Relaxed surfaces of Hf3Si4Se2 (I4/mmm)

Miller indices refer to the conventional cell with roughly a = 3.6 Å, c = 24.8 Å. A slab's termination, or an adsorbate's site, needn't be the most stable one. Unless it was free, the lattice is the bulk crystal's, which may come from another functional.

A (001) slab (3 Hf, 2 Se and 4 Si atoms), relaxed in r2SCAN+rVV10:
9
Lattice="3.5592 0 0 0 3.5592 0 0 0 25.5518" pbc="T T F"
Se 0 0 7.424
Hf 1.78 1.78 8.553
Si 1.78 0 10.685
Si 0 1.78 10.685
Hf 0 0 12.776
Si 1.78 0 14.867
Si 0 1.78 14.867
Hf 1.78 1.78 16.999
Se 0 0 18.128

A (213) slab (21 Hf, 14 Se and 28 Si atoms), relaxed in r2SCAN+rVV10:
63
Lattice="7.9587 0 0 -0.7959 12.9685 0 0 0 25.5736" pbc="T T F"
Se 7.192 7.666 7.373
Si 0.754 2.442 7.773
Si 7.39 0.33 8.141
Hf 4.725 0.325 8.279
Hf 7.326 4.755 8.266
Hf 1.425 8.761 8.327
Si 3.14 2.474 8.528
Si -0.065 11.162 8.494
Se 1.727 5.775 8.573
Se 3.955 8.157 8.822
Si 5.576 2.747 9.139
Si 2.314 11.3 9.135
Hf 6.334 9.173 9.621
Hf 1.563 0.584 9.73
Hf 3.953 4.917 9.734
Si 4.762 11.45 9.983
Si 0.028 2.872 10.092
Se 6.341 6.119 10.254
Se 0.743 8.28 10.711
Si 7.16 11.573 10.824
Si 2.41 2.961 10.875
Hf 6.409 0.867 11.084
Hf 0.812 5.229 11.234
Hf 3.171 9.498 11.183
Si 4.798 3.087 11.609
Si 1.589 11.76 11.616
Se 3.194 6.395 11.824
Se 5.562 8.666 12.149
Si 3.98 11.919 12.329
Si 7.167 3.216 12.427
Hf 3.183 1.172 12.787
Hf 5.6 5.48 12.78
Hf -0.029 9.833 12.794
Si 6.363 12.097 13.147
Si 1.591 3.394 13.245
Se 0.009 6.647 13.425
Se 2.377 8.918 13.75
Si 3.982 3.553 13.958
Si 0.773 12.226 13.965
Hf 4.759 10.084 14.34
Hf 2.4 5.815 14.39
Hf -0.042 1.477 14.49
Si 6.369 3.74 14.75
Si 3.161 12.352 14.699
Se 4.828 7.033 14.862
Se 7.189 9.194 15.32
Si 5.543 12.441 15.481
Si 0.809 3.863 15.591
Hf 4.804 1.761 15.844
Hf 1.618 10.395 15.84
Hf 7.196 6.14 15.953
Si 3.257 4.013 16.439
Si -0.005 12.565 16.435
Se 1.616 7.155 16.752
Se 3.844 9.538 17.001
Si 2.432 12.839 17.046
Si 5.636 4.151 17.08
Hf 4.146 6.552 17.247
Hf 1.642 2.02 17.294
Hf 6.204 10.558 17.307
Si 6.936 2.014 17.433
Si 4.817 12.871 17.801
Se 6.338 7.647 18.2

A (113) slab (27 Hf, 18 Se and 36 Si atoms), relaxed in r2SCAN+rVV10 with the first 31 atoms held:
81
Lattice="5.0335 0 0 2.5168 26.5882 0 0 0 25.8776" pbc="T T F"
Si 3.775 14.585 11.12
Si 6.292 14.585 11.12
Si 3.775 23.51 11.138
Si 6.292 23.51 11.138
Se 2.517 20.1 11.441
Hf 5.034 3.342 11.727
Hf 2.517 12.222 11.732
Hf 5.034 21.102 11.737
Se 2.517 4.344 12.024
Si 1.258 0.934 12.326
Si 3.775 0.934 12.326
Si 1.258 9.859 12.345
Si 3.775 9.859 12.345
Se 5.034 6.449 12.647
Hf 2.517 7.451 12.944
Hf 5.034 16.279 12.934
Hf 2.517 25.159 12.939
Se 2.517 17.281 13.23
Si 3.775 13.871 13.533
Si 6.292 13.871 13.533
Si 3.775 22.796 13.551
Si 6.292 22.796 13.551
Se 5.034 19.385 13.854
Hf 2.517 2.627 14.14
Hf 5.034 11.507 14.145
Hf 2.517 20.388 14.151
Se 5.034 3.629 14.437
Si 1.258 0.219 14.739
Si 3.775 0.219 14.739
Si 1.258 9.144 14.758
Si 3.775 9.144 14.758
Se 5.034 8.331 7.625
Si 2.517 1.295 7.985
Se 2.517 18.629 8.143
Hf 2.517 9.039 8.284
Hf 2.517 26.542 8.335
Hf 5.033 17.748 8.431
Si 2.517 12.009 8.545
Si 3.759 15.316 8.731
Si 6.308 15.316 8.731
Si 3.775 24.167 8.718
Si 6.293 24.167 8.718
Se 5.034 20.819 8.897
Se 5.034 4.823 9.284
Hf 2.517 3.906 9.441
Hf 5.034 12.932 9.367
Hf 2.517 21.763 9.369
Si 1.212 1.612 10.013
Si 3.821 1.612 10.013
Si 1.21 10.563 10.039
Si 3.824 10.563 10.039
Se 2.517 7.1 10.068
Hf 5.034 8.159 10.483
Hf 2.517 17.018 10.539
Hf 5.034 25.876 10.502
Se 5.033 18.077 10.937
Se 2.517 5.653 14.941
Hf 5.033 6.711 15.339
Hf 2.517 15.571 15.395
Hf 5.034 24.442 15.375
Si 1.307 13.166 15.839
Si 3.727 13.166 15.839
Se 5.034 16.63 15.81
Si 3.729 22.118 15.865
Si 6.338 22.118 15.865
Hf 5.034 19.823 16.437
Hf 5.034 1.966 16.509
Hf 2.517 10.798 16.51
Se 2.517 18.906 16.594
Se 2.517 2.91 16.98
Si 1.242 8.414 17.147
Si 3.792 8.414 17.147
Si 3.775 26.151 17.16
Si 6.293 26.151 17.16
Si 5.034 11.721 17.333
Hf 2.517 5.982 17.446
Hf 2.517 23.775 17.543
Hf 5.034 14.69 17.594
Se 5.033 5.1 17.734
Si 5.034 22.435 17.892
Se 2.517 15.399 18.253

A (110) slab (15 Hf, 10 Se and 20 Si atoms), relaxed in r2SCAN+rVV10:
45
Lattice="5.0335 0 0 -2.5168 12.7468 0 0 0 27.5838" pbc="T T F"
Si 2.404 1.209 8.222
Si -0.113 11.538 8.222
Se -0.114 5.002 8.465
Se 2.403 7.745 8.465
Hf 4.92 0 8.916
Hf 2.403 4.156 8.908
Hf -0.114 8.591 8.908
Si 1.088 2.125 10.106
Si 3.719 2.125 10.107
Si -1.429 10.622 10.106
Si 1.202 10.622 10.107
Hf 2.404 0 11.186
Se 2.404 5.347 11.212
Se -0.113 7.4 11.212
Hf -0.113 4.261 11.258
Hf 2.404 8.486 11.258
Si 1.157 2.097 12.548
Si 3.653 2.097 12.549
Si -1.36 10.65 12.548
Si 1.136 10.65 12.549
Hf 4.922 0 13.792
Hf 2.406 4.245 13.792
Se -0.11 5.316 13.792
Se 2.407 7.431 13.792
Hf -0.111 8.502 13.792
Si 1.157 2.097 15.036
Si 3.653 2.097 15.035
Si -1.36 10.65 15.036
Si 1.136 10.65 15.035
Hf -0.113 4.261 16.326
Hf 2.404 8.486 16.326
Hf 2.404 0 16.398
Se 2.404 5.347 16.371
Se -0.113 7.4 16.371
Si 1.088 2.125 17.478
Si 3.719 2.125 17.477
Si -1.429 10.622 17.478
Si 1.202 10.622 17.477
Hf 4.92 0 18.667
Hf 2.403 4.156 18.676
Hf -0.114 8.591 18.676
Se -0.114 5.002 19.119
Se 2.403 7.745 19.119
Si 2.404 1.209 19.362
Si -0.113 11.538 19.362

A (323) slab (33 Hf, 22 Se and 44 Si atoms), relaxed in r2SCAN+rVV10:
99
Lattice="12.833 0 0 -5.4294 12.8326 0 0 0 25.5492" pbc="T T F"
Se -0.1 5.36 7.333
Se -2.691 7.608 7.966
Si 5.378 1.306 8.075
Si 1.519 1.926 8.132
Hf 10.459 4.289 8.089
Hf -0.184 8.202 8.12
Se 7.876 4.957 8.222
Si 6.411 10.552 8.158
Hf 2.419 12.732 8.161
Si 11.907 1.97 8.641
Si 3.968 10.568 8.625
Si -5.101 12.578 8.746
Si 1.453 10.293 8.796
Si 9.422 1.898 8.965
Hf 5.504 4.016 9.045
Se 5.411 7.238 9.033
Hf 7.834 8.323 8.982
Hf -2.461 12.641 9.02
Se 3.033 4.936 9.241
Si -1.013 10.36 9.496
Si 7.047 1.819 9.729
Hf 0.542 3.976 9.749
Hf 3.03 8.19 9.849
Hf 5.386 12.521 9.942
Si -3.471 10.331 10.061
Si 4.405 1.753 10.228
Se 0.536 7.022 10.214
Se -1.961 5.016 10.472
Si 1.975 1.739 10.57
Si 6.876 10.275 10.572
Hf 0.535 12.347 10.737
Hf 8.409 3.859 10.824
Hf -2.004 8.074 10.805
Si 4.394 10.215 11.039
Si -0.533 1.717 11.106
Se 8.377 6.954 11.166
Se 5.946 4.838 11.458
Si 1.966 10.129 11.522
Si 9.87 1.621 11.594
Hf 5.9 7.959 11.731
Hf -4.498 12.296 11.741
Hf 3.464 3.76 11.777
Si -0.495 10.09 11.983
Si 7.396 1.512 12.104
Se 3.46 6.856 12.135
Se 0.996 4.683 12.377
Si 4.939 1.437 12.545
Si -2.965 10.078 12.476
Hf -1.488 3.641 12.792
Hf 0.995 7.825 12.757
Hf 3.455 12.149 12.775
Si 7.401 10.029 13.005
Si 2.471 1.388 13.073
Se -1.489 6.783 13.172
Se 8.88 4.61 13.414
Si 4.943 9.954 13.445
Si 0.001 1.376 13.566
Hf 6.439 3.506 13.818
Hf 8.875 7.706 13.772
Hf -1.425 12.003 13.808
Si 10.373 1.336 14.028
Si 2.469 9.845 13.956
Se 6.393 6.628 14.091
Se 3.962 4.512 14.384
Si 0.039 9.749 14.443
Si 7.945 1.251 14.51
Hf 1.51 3.392 14.745
Hf 3.931 7.606 14.725
Hf 6.376 11.951 14.812
Si 5.464 1.19 14.978
Si -2.469 9.726 14.98
Se 1.467 6.449 15.077
Se -1.03 4.444 15.336
Si 7.935 9.713 15.321
Si 2.977 1.135 15.489
Hf 1.524 11.777 15.607
Hf 9.309 3.276 15.7
Hf -1.035 7.49 15.8
Si 5.292 9.647 15.82
Si 0.52 1.105 16.053
Se 9.306 6.529 16.309
Se 6.928 4.227 16.516
Hf 6.836 7.449 16.504
Hf -3.462 11.657 16.529
Hf 4.506 3.143 16.567
Si 2.918 9.568 16.584
Si 10.886 1.172 16.753
Si -0.822 11.72 16.803
Si 8.371 0.898 16.924
Si 0.432 9.496 16.909
Se 4.463 6.509 17.327
Si 5.928 0.914 17.391
Hf -0.309 3.264 17.429
Si -2.012 9.54 17.417
Hf 4.491 11.566 17.388
Hf 1.88 7.177 17.461
Si 6.962 10.159 17.474
Se 2.198 3.858 17.584
Se -0.394 6.105 18.216

A (316) slab (30 Hf, 20 Se and 40 Si atoms), relaxed in r2SCAN+rVV10:
90
Lattice="11.2553 0 0 -4.5021 13.1865 0 0 0 26.4421" pbc="T T F"
Se 6.819 7.873 7.387
Si 2.839 2.901 8.305
Si 7.275 11.534 8.309
Si 8.382 2.835 8.399
Hf 4.424 0.683 8.547
Hf 6.891 5.15 8.525
Se 3.348 8.265 8.463
Hf -2.456 9.168 8.55
Si 7.084 0.704 8.735
Se -2.091 6.24 9.093
Si 5.058 3.16 9.306
Hf 5.57 9.503 9.336
Si -1.733 11.807 9.284
Hf 1.094 0.832 9.415
Se -0.012 8.715 9.442
Si 3.876 11.841 9.391
Si -0.627 3.006 9.484
Hf 3.39 5.327 9.486
Se 5.635 6.608 10.276
Si 1.691 3.353 10.405
Hf 2.256 9.837 10.417
Si 0.56 12.102 10.427
Si 6.124 12.102 10.395
Hf 8.984 1.141 10.573
Si 7.359 3.41 10.567
Hf -0.036 5.54 10.604
Se 7.808 8.876 10.852
Se 2.22 6.858 11.305
Hf 5.696 1.416 11.454
Si -2.822 12.43 11.53
Si 3.972 3.641 11.569
Hf 7.906 5.863 11.631
Hf -1.12 10.187 11.55
Si 2.817 12.364 11.566
Si 9.58 3.614 11.665
Se 4.491 9.198 11.827
Se -1.115 7.154 12.443
Hf 2.268 1.732 12.594
Si -0.549 12.723 12.587
Si 0.561 3.9 12.738
Si 6.179 3.895 12.719
Hf 4.503 6.15 12.702
Hf 6.715 10.539 12.676
Si 5.045 12.74 12.707
Se 1.136 9.513 12.871
Se 6.743 7.421 13.571
Si 2.834 4.193 13.735
Hf 3.376 10.783 13.74
Si -3.938 13.033 13.704
Si 1.7 13.038 13.723
Hf 10.113 2.015 13.848
Hf 1.163 6.394 13.766
Si 8.428 4.21 13.855
Se -2.262 9.779 13.999
Se 3.388 7.736 14.615
Si 2.801 0.133 14.777
Hf -0.027 11.07 14.811
Si 8.409 0.105 14.873
Si -0.555 4.504 14.912
Si 5.061 4.569 14.877
Hf -2.257 6.746 14.892
Hf 6.685 2.331 14.988
Se 5.659 10.075 15.137
Se 0.07 8.057 15.591
Hf -3.341 11.394 15.838
Si 5.022 0.337 15.875
Hf 3.397 2.606 15.869
Si 10.69 0.394 16.037
Si 1.755 4.831 16.047
Si 7.319 4.831 16.015
Hf 5.623 7.096 16.025
Se 2.244 10.325 16.167
Si 1.752 0.741 16.958
Hf 0.032 2.915 17.027
Se 7.89 8.219 17
Hf 4.489 11.606 16.956
Si 7.323 0.586 17.137
Si 4.003 5.092 17.051
Hf 2.308 7.43 17.106
Si -1.644 5.127 17.158
Se -1.285 10.694 17.35
Si 5.297 3.043 17.708
Hf 7.957 3.064 17.895
Hf -0.921 7.765 17.892
Hf 0.988 11.783 17.918
Si 3.999 0.912 18.043
Se 4.531 8.668 17.979
Si 9.542 0.845 18.137
Si 0.604 5.399 18.133
Se 1.06 9.06 19.055

A (321) slab (33 Hf, 22 Se and 44 Si atoms), relaxed in r2SCAN+rVV10:
99
Lattice="12.833 0 0 2.4679 12.7564 0 0 0 25.6887" pbc="T T F"
Se 8.008 5.361 7.486
Se 10.565 7.624 7.9
Hf 8.038 8.251 7.904
Si 3.905 10.581 8.051
Si 12.915 11.366 8.061
Hf 10.393 12.651 8.213
Si 3.921 2.076 8.329
Hf 10.306 4.403 8.402
Se 12.89 4.978 8.377
Si 6.349 10.448 8.47
Si 6.369 2.029 8.767
Hf 12.835 8.626 8.781
Si 5.124 12.715 8.765
Se 2.411 7.598 8.88
Si 8.876 10.596 8.885
Hf 2.47 12.676 9.051
Si 8.926 2.182 9.155
Hf 2.451 4.264 9.303
Se 4.883 5.362 9.474
Hf 4.854 8.503 9.641
Si 11.35 2.163 9.731
Si 11.235 10.666 9.666
Hf 7.455 12.738 9.972
Hf 7.352 4.358 10.068
Si 0.985 2.158 10.239
Se 7.36 7.408 10.157
Si 13.875 10.704 10.178
Si 3.463 10.656 10.508
Hf 9.883 8.528 10.582
Si 3.475 2.198 10.745
Se 9.875 5.458 10.657
Hf 9.85 0.098 10.865
Si 5.967 10.639 11.01
Se 12.348 7.504 11.081
Si 5.963 2.223 11.201
Hf 12.357 4.352 11.156
Hf 1.975 8.563 11.549
Si 8.396 10.698 11.508
Se 1.963 5.447 11.614
Si 8.389 2.267 11.706
Hf 2.03 0.086 11.779
Hf 4.443 4.43 12.091
Se 4.425 7.537 12.101
Si 10.865 10.765 12.051
Si 10.859 2.261 12.223
Si 13.322 10.807 12.503
Se 6.906 5.428 12.583
Hf 6.908 8.6 12.564
Si 0.489 2.241 12.688
Hf 6.91 0.153 12.844
Si 2.966 10.821 13.001
Hf 9.381 4.462 13.125
Se 9.382 7.634 13.105
Si 2.966 2.255 13.186
Si 5.429 10.8 13.466
Si 5.423 2.297 13.638
Se 11.863 5.525 13.588
Hf 11.845 8.632 13.597
Hf 11.79 0.22 13.91
Si 7.899 10.795 13.983
Hf 1.48 4.499 14.14
Se 1.492 7.615 14.075
Si 7.892 2.364 14.181
Hf 3.931 8.71 14.533
Si 10.325 10.839 14.488
Se 3.94 5.558 14.608
Si 10.321 2.423 14.679
Hf 3.97 0.208 14.824
Si 12.814 10.864 14.944
Se 6.414 7.604 15.032
Hf 6.405 4.534 15.107
Si 12.825 2.406 15.181
Si 2.471 10.904 15.449
Si 2.413 2.358 15.51
Se 8.928 5.654 15.532
Hf 8.937 8.703 15.62
Hf 8.833 0.324 15.717
Si 5.053 2.396 16.023
Hf 11.435 4.559 16.048
Si 4.938 10.899 15.957
Se 11.406 7.7 16.214
Hf 13.837 8.798 16.385
Si 7.362 10.88 16.533
Hf 0.985 0.386 16.637
Si 7.412 2.465 16.804
Se 13.877 5.464 16.809
Si 11.164 0.347 16.924
Hf 3.453 4.436 16.908
Si 9.919 11.033 16.921
Si 9.939 2.614 17.218
Se 3.398 8.083 17.312
Hf 5.982 8.659 17.286
Si 12.367 10.986 17.359
Hf 5.895 0.411 17.476
Si 3.374 1.696 17.628
Si 12.383 2.481 17.638
Hf 8.25 4.81 17.785
Se 5.723 5.438 17.789
Se 8.28 7.701 18.202

A (103) slab (12 Hf, 8 Se and 16 Si atoms), relaxed in r2SCAN+rVV10:
36
Lattice="3.5592 0 0 -1.7796 13.8197 0 0 0 27.3382" pbc="T T F"
Se 0 5.152 7.438
Si 0 1.327 7.856
Si 0 10.421 7.941
Hf 1.78 3.493 8.667
Hf 1.78 12.499 8.68
Hf 0 7.771 8.832
Si 1.78 0.676 9.412
Si 1.78 9.835 9.503
Se 1.78 6.194 10.059
Se 0 3.539 10.745
Si 1.78 13.704 11.13
Si 0 9.107 11.251
Hf 1.78 1.864 11.971
Hf 1.78 11.068 11.997
Hf 0 6.466 12.099
Si 0 13.022 12.758
Si 1.78 8.456 12.889
Se 1.78 4.818 13.32
Se 0 2.126 14.018
Si 1.78 12.309 14.449
Si 0 7.743 14.58
Hf 1.78 0.478 15.24
Hf 1.78 9.697 15.341
Hf 0 5.08 15.367
Si 0 11.658 16.088
Si 1.78 7.061 16.209
Se 1.78 3.406 16.594
Se 0 0.751 17.28
Si 1.78 10.929 17.836
Si 0 6.268 17.926
Hf 0 12.994 18.506
Hf 0 3.452 18.671
Hf 1.78 8.266 18.658
Si 0 10.343 19.398
Si 1.78 5.618 19.482
Se 1.78 1.793 19.9

A (325) slab (33 Hf, 22 Se and 44 Si atoms), relaxed in r2SCAN+rVV10:
99
Lattice="12.833 0 0 -0.4936 12.9835 0 0 0 25.4869" pbc="T T F"
Se 11.961 5.684 7.568
Hf 9.592 4.801 7.808
Se 1.56 8.372 7.787
Si 2.937 2.955 8.004
Hf 6.898 0.697 8.189
Si 8.927 12.382 8.237
Si -0.016 11.71 8.313
Si 5.376 2.926 8.469
Hf 3.853 9.302 8.499
Hf 1.528 5.32 8.626
Se 4.031 6.318 8.628
Se 6.471 8.676 8.635
Si 1.647 0.965 8.756
Si 7.849 3.086 8.782
Si 2.405 11.708 8.855
Hf 11.851 0.872 9.043
Si 4.87 11.787 9.188
Hf 8.822 9.765 9.35
Si 10.439 3.101 9.455
Hf 6.381 5.367 9.509
Se 8.889 6.526 9.555
Se 11.268 8.846 9.651
Si 0.042 3.293 9.894
Si 7.254 11.942 9.923
Hf 3.97 1.102 9.968
Hf 0.938 9.782 10.112
Si 2.502 3.427 10.374
Hf 11.378 5.584 10.424
Si 9.911 12.051 10.417
Se 0.966 6.766 10.744
Si 12.346 12.081 10.748
Hf 8.833 1.304 10.794
Si 4.979 3.487 10.855
Se 3.421 8.838 10.948
Hf 5.897 9.972 11.164
Si 7.412 3.588 11.338
Si 2.012 12.136 11.281
Hf 3.472 5.814 11.37
Hf 1.057 1.471 11.712
Se 5.939 6.922 11.666
Si 9.875 3.676 11.828
Se 8.374 9.075 11.812
Si 4.435 12.274 11.756
Hf 10.862 10.157 12.103
Si 12.342 3.736 12.278
Hf 8.404 5.992 12.321
Si 6.907 12.409 12.268
Hf 5.923 1.689 12.743
Se 10.863 7.107 12.657
Si 9.372 12.522 12.702
Si 1.981 3.839 12.785
Se 0.489 9.254 12.829
Si 4.445 3.952 13.219
Hf 2.948 10.369 13.166
Si 11.843 12.625 13.209
Hf 0.49 6.204 13.384
Si 6.917 4.087 13.731
Se 2.978 7.286 13.675
Si 1.478 12.685 13.659
Hf 10.789 1.907 13.775
Se 5.413 9.439 13.82
Hf 7.88 10.547 14.117
Si 3.94 12.773 14.149
Si 9.34 4.225 14.206
Hf 5.456 6.389 14.323
Se 7.932 7.523 14.539
Si 6.374 12.874 14.632
Hf 3.013 2.074 14.693
Si 11.839 4.281 14.739
Se 10.386 9.595 14.743
Si 1.441 4.31 15.07
Hf -0.025 10.777 15.063
Si 8.85 12.934 15.113
Hf 10.414 6.579 15.375
Hf 7.875 2.275 15.519
Si 11.804 0.085 15.593
Si 4.099 4.419 15.564
Se 0.084 7.515 15.836
Se 2.463 9.835 15.932
Si 1.407 0.276 16.032
Hf 4.971 10.994 15.978
Hf 2.53 6.596 16.137
Si 6.482 4.574 16.299
Hf -0.005 2.506 16.444
Si 8.947 4.653 16.632
Si 3.997 0.291 16.705
Si 10.199 2.412 16.731
Se 4.882 7.685 16.852
Se 7.322 10.043 16.859
Hf 9.825 11.041 16.861
Si 6.47 0.452 17.018
Hf 7.499 7.059 16.988
Si 2.426 3.979 17.25
Si 11.368 4.651 17.173
Hf 4.947 2.681 17.298
Si 8.909 0.423 17.482
Se 9.793 7.989 17.7
Hf 1.76 11.56 17.679
Se 12.225 10.677 17.919

A (211) slab (21 Hf, 14 Se and 28 Si atoms), relaxed in r2SCAN+rVV10:
63
Lattice="7.9587 0 0 2.3876 12.7717 0 0 0 25.8598" pbc="T T F"
Se 8.103 5.336 7.635
Hf 8.051 8.263 7.971
Si 3.888 2.068 8.071
Se 2.575 7.854 8.185
Si 5.022 12.666 8.212
Si 6.312 10.477 8.296
Hf 10.309 12.716 8.386
Hf 2.348 4.323 8.747
Si 6.292 2.053 8.809
Si 8.701 10.662 9.017
Se 4.745 5.394 9.228
Hf 4.761 8.528 9.425
Si 0.786 2.204 9.557
Hf 4.756 0.042 9.82
Si 3.183 10.723 9.926
Hf 7.129 4.421 10.138
Se 7.136 7.473 10.179
Si 3.192 2.273 10.413
Si 5.589 10.741 10.727
Hf 9.553 8.649 10.838
Se 1.597 5.52 10.946
Si 5.592 2.296 11.174
Hf 1.643 0.182 11.261
Si 7.963 10.828 11.516
Se 3.958 7.669 11.74
Hf 3.995 4.51 11.789
Si 7.963 2.353 11.945
Si 2.393 10.914 12.271
Hf 6.353 8.762 12.482
Se 6.365 5.558 12.552
Si 2.381 2.392 12.778
Hf 6.367 0.298 12.93
Si 4.781 10.974 13.081
Se 8.757 7.808 13.308
Hf 8.769 4.605 13.378
Si 4.77 2.453 13.589
Si 7.158 11.014 13.915
Se 3.205 5.698 14.12
Hf 3.168 8.856 14.07
Si 7.158 2.538 14.344
Hf 3.133 0.413 14.599
Si 9.53 11.071 14.686
Se 5.566 7.847 14.914
Hf 5.569 4.718 15.022
Si 1.574 2.625 15.133
Si 3.971 11.094 15.446
Se 7.985 5.894 15.681
Hf 7.992 8.945 15.722
Si 3.98 2.644 15.933
Hf 7.978 0.553 16.039
Si 6.377 11.163 16.303
Hf 2.401 4.839 16.434
Se 2.417 7.973 16.632
Si 6.42 2.705 16.843
Hf 4.815 9.044 17.112
Si 8.83 11.314 17.051
Hf 4.812 0.651 17.474
Si 2.141 0.7 17.647
Si 0.85 2.89 17.563
Se 4.588 5.513 17.674
Si 3.275 11.299 17.789
Hf 7.07 5.103 17.888
Se 7.019 8.031 18.225
